Relaxed structures from a DFT study of a Si dangling bond (backed by two N and one O) near the interface of Si4O5N2 on Si(001)

They can include metastable forms and reference structures, such as a clean host or a free molecule. Learned potentials proposed many of the starting structures, and made any amorphous part.

A reaction's end (H7N22O55Si154, net moment 1 μB), relaxed in HSE06:
238
Lattice="11.5491 0 0 0 11.5491 0 -0.5436 -0.5228 28.8671" pbc="T T T"
O 10.91 7.282 0.154
O 3.299 11.321 0.337
O 0.39 11.354 0.321
Si 10.298 11.417 0.517
Si 9.299 3.833 0.57
O 5.152 6.032 0.608
Si 4.94 11.25 0.625
Si 2.197 3.566 0.661
Si 4.574 7.54 0.67
Si 5.182 3.292 0.827
Si 9.47 7.446 0.992
Si 2.275 7.585 1.035
Si 1.843 11.353 1.131
Si 9.565 1.788 1.826
O 5.553 8.077 1.854
Si 5.467 5.24 2.047
Si 1.799 5.524 2.041
Si 9.555 9.574 1.968
Si 5.48 1.461 2.131
Si 1.843 1.831 2.238
Si 9.379 5.515 2.224
Si 5.532 9.668 2.295
Si 1.817 9.425 2.389
Si 7.581 1.72 3.264
Si 11.358 1.861 3.419
Si 7.393 5.601 3.421
Si 11.401 5.558 3.432
Si 7.618 9.652 3.393
Si 3.65 5.563 3.519
Si 11.337 9.453 3.523
Si 3.7 1.725 3.636
Si 3.688 9.569 3.747
Si 7.497 3.647 4.737
Si 7.499 7.609 4.706
Si 7.583 -0.065 4.82
Si 11.355 7.496 4.818
Si 11.363 11.449 4.787
Si 3.702 3.686 4.922
Si 11.378 3.704 4.866
Si 3.698 7.517 4.881
Si 3.642 11.451 5.058
Si 9.406 7.532 6.14
Si 9.477 -0.104 6.195
Si 1.747 3.684 6.24
Si 5.646 3.672 6.221
Si 9.413 3.7 6.166
Si 1.735 7.534 6.191
Si 5.643 7.557 6.188
Si 5.66 11.427 6.223
Si 1.666 -0.112 6.258
Si 9.418 5.63 7.542
Si 1.708 9.476 7.537
Si 9.444 9.48 7.51
Si 1.723 1.783 7.616
Si 5.628 1.767 7.597
Si 9.455 1.794 7.574
Si 1.746 5.629 7.581
Si 5.65 5.628 7.554
Si 5.619 9.484 7.553
Si 3.681 1.755 8.921
Si 7.538 1.76 8.947
Si 3.7 5.636 8.916
Si 11.354 5.634 8.926
Si 3.65 9.499 8.87
Si 7.539 9.493 8.91
Si 11.357 9.489 8.905
Si 11.364 1.782 8.962
Si 7.534 5.633 8.951
Si -0.174 -0.159 10.314
Si 3.662 -0.166 10.284
Si 7.526 -0.158 10.322
Si -0.174 3.7 10.295
Si 3.687 3.68 10.258
Si 7.524 3.685 10.276
Si -0.174 7.59 10.272
Si 3.661 7.6 10.252
Si 7.532 7.586 10.28
Si 1.774 3.665 11.632
Si 5.6 3.687 11.627
Si 9.438 3.651 11.618
Si 9.463 7.613 11.628
Si 5.584 7.665 11.607
Si 1.766 -0.167 11.687
Si 5.567 -0.158 11.664
Si 9.457 -0.152 11.684
Si 1.748 7.565 11.651
Si 9.48 5.622 12.841
Si 5.536 5.698 12.841
Si 5.565 1.762 13.016
Si 1.757 5.594 12.957
Si 1.751 1.763 13.054
Si 9.445 1.766 13.053
Si 1.805 9.466 13.079
Si 5.617 9.525 13.112
Si 9.45 9.497 13.077
Si 7.512 5.781 14.038
Si -0.212 5.45 14.244
Si 3.696 5.676 14.302
Si -0.179 1.72 14.431
Si 7.482 1.729 14.38
Si 3.676 1.819 14.435
Si -0.15 9.423 14.399
Si 3.714 9.456 14.527
Si 7.557 9.626 14.517
Si 7.33 3.866 15.283
Si -0.11 7.368 15.533
Si 7.529 7.546 15.591
Si 3.609 3.816 15.744
Si -0.178 -0.223 15.797
Si 3.733 -0.098 15.81
Si -0.262 3.625 15.821
Si 3.738 7.466 15.87
Si 7.623 -0.01 16.056
Si 9.07 3.866 16.741
Si 5.622 4.454 16.789
Si 9.492 7.082 16.762
Si 1.7 6.867 16.938
Si 1.748 0.189 17.019
H 1.732 1.686 17.01
Si 5.78 6.8 16.956
Si 1.696 4.375 17.062
Si 5.574 -0.037 17.307
N 9.301 5.431 17.41
Si 9.692 -0.027 17.467
O 8.292 2.767 17.766
O 1.398 7.841 18.233
O 5.351 10.12 18.207
O 6.022 3.947 18.344
N 5.645 1.347 18.424
N 9.772 7.64 18.398
O 9.506 10.236 18.437
O 10.242 1.121 18.536
O 1.916 3.653 18.522
O 6.307 7.002 18.517
Si 6.896 2.597 18.596
Si 9.719 6.018 18.938
O 3.76 5.734 19.331
Si 1.844 -0.048 19.357
Si 9.415 8.948 19.405
H 4.337 4.982 19.496
O 11.149 5.465 19.455
N 3.559 -0.097 19.614
O 3.427 8.67 19.592
Si 4.429 9.952 19.556
H 4.23 6.489 19.693
Si 1.813 8.372 19.692
Si 4.535 1.325 19.785
Si 7.179 7.09 19.89
Si 10.868 1.31 20.04
N 1.043 1.477 19.962
Si 1.904 3.039 20.02
N 7.826 8.701 20.003
N 1.199 9.993 20.046
O 7.396 2.323 20.1
N 8.512 5.937 20.122
N 3.479 2.538 20.552
O 1.34 7.128 20.699
O 10.398 9.02 20.743
O 7.554 -0.287 20.825
Si 0.454 5.714 20.815
O 5.423 9.714 20.805
O 10.608 -0.023 20.904
O 10.144 2.477 20.908
O 1.309 4.291 20.966
Si 7.024 9.755 21.069
Si 7.038 1.199 21.234
Si -0.085 10.189 21.174
N 5.358 1.176 21.335
Si 9.022 5.651 21.731
N 10.752 5.884 22.028
H 2.886 0.544 22.075
Si 3.871 1.627 22.063
O 8.64 4.158 22.212
Si 9.25 2.669 22.268
O 7.975 1.674 22.457
O 8.058 6.682 22.534
O 7.313 9.265 22.597
O 0.552 10.369 22.664
Si 7.206 7.811 23.303
O 5.618 7.436 23.353
O 3.951 2.051 23.636
O 10.155 2.438 23.576
H 1.243 4.732 23.73
Si 10.955 6.171 23.717
O 10.797 7.751 24.084
Si 1.009 10.891 24.156
H 7.077 4.371 24.343
N 0.847 5.46 24.309
O 3.222 8.086 24.34
O 2.509 -0.05 24.359
O 9.628 5.549 24.434
O 0.044 0.546 24.616
Si 4.703 7.513 24.686
Si 3.583 1.048 24.907
Si 10.482 1.659 24.949
N 7.811 7.748 24.906
N 0.88 9.488 25.124
N 7.109 4.951 25.168
Si 8.374 6.095 25.306
O 4.907 0.268 25.417
O 4.611 6.029 25.369
Si 10.909 8.758 25.355
Si 2.192 8.496 25.545
O 9.782 9.905 25.462
O 9.212 0.911 25.617
N 5.368 8.62 25.823
O 11.007 2.769 25.987
Si 1.34 5.544 25.961
Si 7.049 8.833 26.029
N 7.265 10.555 26.031
O 3.042 1.963 26.125
Si 5.738 5.147 26.167
O 1.803 7.07 26.211
Si 8.894 11.011 26.263
O 2.472 4.47 26.388
Si 5.918 -0.082 26.654
O 10.898 7.912 26.726
O 2.952 9.364 26.661
N 5.097 3.681 26.799
N 8.872 6.171 26.926
Si 3.403 3.295 27.011
N -0.004 5.248 27.001
Si 4.447 9.097 27.179
O 6.463 1.299 27.303
Si -0.403 3.611 27.351
O 6.302 6.032 27.416
Si 10.46 6.51 27.419
O 7.45 8.381 27.54
Si 6.067 2.753 27.933
Si 7.632 6.8 27.935
N 5.087 10.538 27.882
O 9.215 11.011 27.855
O 0.708 2.845 28.222
O 4.374 7.896 28.239
O 9.872 3.589 28.309
O 7.422 3.423 28.499
H 1.212 7.289 28.545
N 3.183 2.998 28.726

A reaction's end (H7N22O55Si154, net moment 1 μB), relaxed in HSE06:
238
Lattice="11.5491 0 0 0 11.5491 0 -0.5436 -0.5228 28.8671" pbc="T T T"
O 10.927 7.285 0.165
O 3.305 11.316 0.339
O 0.397 11.351 0.324
Si 10.306 11.418 0.523
Si 9.308 3.831 0.569
O 5.155 6.031 0.608
Si 4.945 11.25 0.632
Si 2.201 3.564 0.658
Si 4.577 7.539 0.674
Si 5.185 3.292 0.829
Si 9.488 7.443 1.007
Si 2.278 7.583 1.038
Si 1.85 11.35 1.135
Si 9.571 1.788 1.828
O 5.563 8.076 1.852
Si 5.472 5.239 2.047
Si 1.803 5.521 2.04
Si 9.562 9.575 1.972
Si 5.485 1.462 2.134
Si 1.848 1.83 2.237
Si 9.389 5.509 2.227
Si 5.539 9.665 2.297
Si 1.821 9.422 2.392
Si 7.586 1.719 3.265
Si 11.363 1.86 3.42
Si 7.398 5.599 3.419
Si 11.409 5.554 3.435
Si 7.623 9.649 3.396
Si 3.655 5.561 3.518
Si 11.343 9.452 3.526
Si 3.704 1.724 3.636
Si 3.694 9.565 3.747
Si 7.501 3.645 4.737
Si 7.503 7.605 4.707
Si 7.587 -0.067 4.82
Si 11.359 7.493 4.818
Si 11.368 11.448 4.787
Si 3.706 3.684 4.921
Si 11.383 3.701 4.867
Si 3.703 7.513 4.881
Si 3.647 11.447 5.056
Si 9.41 7.529 6.139
Si 9.481 -0.106 6.193
Si 1.752 3.682 6.239
Si 5.65 3.67 6.22
Si 9.417 3.697 6.165
Si 1.739 7.531 6.19
Si 5.646 7.553 6.187
Si 5.663 11.425 6.222
Si 1.671 11.433 6.254
Si 9.421 5.626 7.541
Si 1.712 9.473 7.533
Si 9.447 9.477 7.507
Si 1.728 1.778 7.61
Si 5.63 1.764 7.595
Si 9.458 1.791 7.571
Si 1.749 5.626 7.579
Si 5.652 5.624 7.554
Si 5.622 9.48 7.551
Si 3.682 1.751 8.918
Si 7.54 1.757 8.942
Si 3.7 5.632 8.916
Si 7.536 5.629 8.949
Si 11.357 5.63 8.924
Si 3.651 9.496 8.867
Si 7.542 9.49 8.907
Si 11.361 9.485 8.898
Si 11.37 1.778 8.953
Si 3.661 7.598 10.25
Si -0.17 -0.161 10.305
Si 3.66 -0.168 10.28
Si 7.527 -0.161 10.317
Si -0.168 3.692 10.287
Si 3.684 3.674 10.257
Si 7.525 3.679 10.273
Si -0.171 7.588 10.265
Si 7.535 7.583 10.276
Si 9.445 3.638 11.606
Si 1.772 3.658 11.635
Si 5.598 3.681 11.621
Si 1.748 7.562 11.649
Si 9.467 7.61 11.62
Si 5.584 7.663 11.601
Si 1.764 -0.17 11.683
Si 5.566 -0.159 11.656
Si 9.462 -0.153 11.674
Si 9.497 5.61 12.819
Si 5.537 5.693 12.829
Si 5.562 1.758 13.011
Si 9.445 1.759 13.049
Si 1.758 5.591 12.956
Si 1.743 1.754 13.059
Si 1.801 9.464 13.076
Si 5.614 9.525 13.102
Si 9.453 9.499 13.065
Si 7.527 5.764 14
Si -0.212 5.445 14.243
Si 3.699 5.674 14.296
Si -0.189 1.708 14.442
Si 7.481 1.724 14.373
Si 3.673 1.81 14.431
Si -0.155 9.421 14.398
Si 3.711 9.459 14.519
Si 7.557 9.634 14.496
Si 7.333 3.864 15.265
Si -0.131 7.365 15.531
Si 7.543 7.54 15.526
Si 3.609 3.81 15.731
Si -0.2 -0.238 15.814
Si 3.725 -0.102 15.814
Si -0.268 3.622 15.826
Si 3.74 7.471 15.858
Si 7.607 -0.012 16.051
Si 9.061 3.869 16.74
Si 5.622 4.447 16.77
Si 9.469 7.084 16.768
Si 5.809 6.795 16.888
Si 1.692 6.88 16.915
Si 1.735 0.191 17.015
H 1.719 1.691 17.002
Si 1.702 4.376 17.051
Si 5.563 -0.036 17.317
N 9.282 5.433 17.412
Si 9.654 -0.046 17.484
O 8.29 2.759 17.754
O 1.392 7.839 18.221
O 5.354 10.13 18.232
O 6.036 3.956 18.315
N 5.631 1.357 18.419
O 6.445 6.998 18.381
N 9.727 7.648 18.406
O 10.225 1.105 18.539
O 1.969 3.716 18.537
O 9.399 10.239 18.469
Si 6.89 2.604 18.587
Si 9.674 6.023 18.948
Si 1.83 -0.038 19.352
Si 9.337 8.938 19.43
O 11.108 5.473 19.462
N 3.543 -0.084 19.611
O 3.405 8.693 19.576
Si 4.414 9.963 19.57
Si 1.803 8.384 19.679
Si 4.524 1.339 19.783
N 1.03 1.5 19.939
Si 7.102 7.044 19.854
Si 10.856 1.325 20.037
Si 1.908 3.053 20.018
N 1.169 10 20.035
O 7.399 2.312 20.085
N 8.467 5.939 20.131
N 7.76 8.646 20.06
N 3.465 2.535 20.565
O 1.343 7.12 20.674
O 10.349 9.042 20.749
O 7.545 -0.299 20.831
Si 0.432 5.723 20.81
O 5.83 6.681 20.764
O 5.386 9.748 20.843
O 10.606 0.002 20.918
O 10.134 2.497 20.901
O 1.308 4.313 20.955
Si 6.989 9.753 21.093
Si 7.035 1.197 21.224
Si -0.112 10.196 21.169
N 5.355 1.181 21.328
Si 9.007 5.666 21.73
H 5.656 6.837 21.696
N 10.742 5.894 22.03
H 2.893 0.534 22.082
Si 3.871 1.625 22.065
O 8.636 4.175 22.228
Si 9.241 2.682 22.264
H 5.396 4.282 22.321
O 7.972 1.681 22.446
O 8.095 6.722 22.564
O 7.3 9.297 22.635
O 0.54 10.362 22.659
O 5.668 7.431 23.386
Si 7.265 7.849 23.351
O 3.953 2.041 23.641
O 10.15 2.44 23.569
H 1.252 4.746 23.72
Si 10.954 6.175 23.718
O 10.793 7.755 24.085
Si 1.008 10.889 24.147
N 0.851 5.466 24.305
O 3.247 8.086 24.341
O 2.509 -0.056 24.361
H 7.087 4.387 24.351
O 9.642 5.55 24.457
O 0.045 0.546 24.607
Si 4.722 7.514 24.71
Si 3.586 1.04 24.909
Si 10.486 1.663 24.94
N 7.845 7.763 24.949
N 0.889 9.483 25.116
N 7.12 4.962 25.18
Si 8.392 6.094 25.331
O 4.91 0.259 25.422
O 4.622 6.029 25.38
Si 10.916 8.758 25.358
Si 2.203 8.496 25.538
O 9.796 9.912 25.471
O 9.218 0.917 25.617
N 5.386 8.62 25.841
O 11.015 2.772 25.978
Si 1.347 5.544 25.956
N 7.276 10.558 26.049
O 3.051 1.958 26.129
Si 7.064 8.84 26.066
Si 5.749 5.147 26.181
O 1.815 7.07 26.204
Si 8.906 11.019 26.269
O 2.479 4.468 26.38
Si 5.922 -0.081 26.66
O 10.907 7.91 26.728
O 2.962 9.368 26.653
N 5.104 3.682 26.803
Si 3.408 3.294 27.01
N 0.006 5.249 27.003
N 8.883 6.168 26.95
Si 4.45 9.101 27.188
O 6.466 1.301 27.306
Si -0.396 3.609 27.346
O 6.311 6.034 27.43
Si 10.474 6.511 27.43
O 7.457 8.382 27.576
Si 6.072 2.753 27.939
N 5.093 10.539 27.889
O 9.226 11.02 27.861
Si 7.642 6.797 27.959
O 0.715 2.841 28.217
O 4.368 7.896 28.242
O 9.878 3.584 28.303
O 7.428 3.424 28.502
H 1.225 7.288 28.544
N 3.188 2.998 28.725
